Relaxed point defects in DySiTe3 (P-31m)

Each is one defect in a periodic cell, named by the atoms that it adds and removes. Nearby atoms may have rearranged, and its site needn't be the most stable one. Unless it was free, the lattice is the bulk crystal's, which may come from another functional.

One interstitial H atom (Dy2HSi2Te6, net moment 0.6 μB), relaxed in r2SCAN with the lattice free:
11
Lattice="0.0001 -0.0001 7.5945 3.6691 6.3551 0 -7.3382 0 0.0001" pbc="T T T"
Si 3.635 6.295 1.679
Te -1.291 2.117 1.885
Te 2.378 4.118 1.885
Te -1.19 6.295 1.885
Dy -3.703 2.058 3.795
Dy -0.034 4.176 3.795
Te 1.223 2.117 5.704
Te -2.446 4.118 5.704
Te 1.121 6.295 5.704
Si 3.635 6.295 5.911
H 3.635 6.295 7.592
